Relaxed crystal structures

Li2CoO3 (C2/m), relaxed in r2SCANh:
{"group": "C2/m", "cell": {"a": 4.857, "b": 8.32, "c": 4.951, "beta": 109.76}, "sites": [["Co", "4g", 0, 0.1709, 0], ["Li", "2b", 0, 0.5, 0], ["Li", "2c", 0, 0, 0.5], ["Li", "4h", 0, 0.6597, 0.5], ["O", "4i", 0.2164, 0, 0.2229], ["O", "8j", 0.2508, 0.3183, 0.2223]]}

Bi2CoO6 (P42/mnm), relaxed in r2SCAN+U:
{"group": "P4_2/mnm", "cell": {"a": 4.829, "c": 9.833}, "sites": [["Co", "2a", 0, 0, 0], ["Bi", "4e", 0, 0, 0.3333], ["O", "4f", 0.3002, 0.3002, 0], ["O", "8j", 0.3093, 0.3093, 0.3359]]}

BiCoO4 (P2/c), relaxed in r2SCAN+U:
{"group": "P2/c", "cell": {"a": 4.681, "b": 5.547, "c": 5.031, "beta": 85.36}, "sites": [["Co", "2f", 0.5, 0.6436, 0.25], ["Bi", "2e", 0, 0.1972, 0.25], ["O", "4g", 0.2508, 0.1126, 0.9056], ["O", "4g", 0.2799, 0.415, 0.4525]]}

Co7Te3O20 (P2/m), relaxed in r2SCAN+U:
{"group": "P2/m", "cell": {"a": 4.42, "b": 14.664, "c": 4.456, "beta": 90.36}, "sites": [["Co", "1a", 0, 0, 0], ["Co", "2i", 0, 0.3997, 0], ["Co", "2l", 0.5, 0.0962, 0.5], ["Co", "2l", 0.5, 0.2986, 0.5], ["Te", "1h", 0.5, 0.5, 0.5], ["Te", "2i", 0, 0.1991, 0], ["O", "2m", 0.2923, 0, 0.3159], ["O", "2n", 0.1955, 0.5, 0.8116], ["O", "4o", 0.199, 0.2999, 0.8094], ["O", "4o", 0.2027, 0.0981, 0.8121], ["O", "4o", 0.3015, 0.3986, 0.3089], ["O", "4o", 0.303, 0.1978, 0.3141]]}

Co2TeO6 (P-31m), relaxed in r2SCAN+U:
{"group": "P-31m", "cell": {"a": 4.779, "c": 4.228}, "sites": [["Te", "1a", 0, 0, 0], ["Co", "2d", "1/3", "2/3", 0.5], ["O", "6k", 0.3415, 0, 0.2531]]}

CoSbO4 (P-421m), relaxed in r2SCAN+U:
{"group": "P-42_1m", "cell": {"a": 4.586, "c": 12.382}, "sites": [["Sb", "2c", 0, 0.5, 0.0627], ["Sb", "2c", 0, 0.5, 0.3186], ["Co", "2c", 0, 0.5, 0.5615], ["Co", "2c", 0, 0.5, 0.8045], ["O", "4e", 0.3046, 0.8046, 0.0605], ["O", "4e", 0.303, 0.803, 0.3108], ["O", "4e", 0.2986, 0.7986, 0.5636], ["O", "4e", 0.3046, 0.8046, 0.8146]]}

Ca2Co3O8 (R-3m), relaxed in r2SCAN+U:
{"group": "R-3m", "cell": {"a": 5.732, "c": 15.331}, "sites": [["Ca", "6c", 0, 0, 0.1493], ["Co", "9e", 0.5, 0, 0], ["O", "6c", 0, 0, 0.3987], ["O", "18h", 0.8163, 0.1837, 0.064]]}

Ca2Co3O8 (P2/c), relaxed in r2SCAN+U:
{"group": "P2/c", "cell": {"a": 5.655, "b": 4.878, "c": 10.477, "beta": 91.42}, "sites": [["Ca", "2e", 0, 0.3683, 0.25], ["Ca", "2f", 0.5, 0.9828, 0.25], ["Co", "2a", 0, 0, 0], ["Co", "4g", 0.2595, 0.4944, 0.9995], ["O", "4g", 0.0091, 0.3282, 0.5928], ["O", "4g", 0.2301, 0.1703, 0.406], ["O", "4g", 0.2324, 0.1834, 0.0979], ["O", "4g", 0.4856, 0.3787, 0.8989]]}
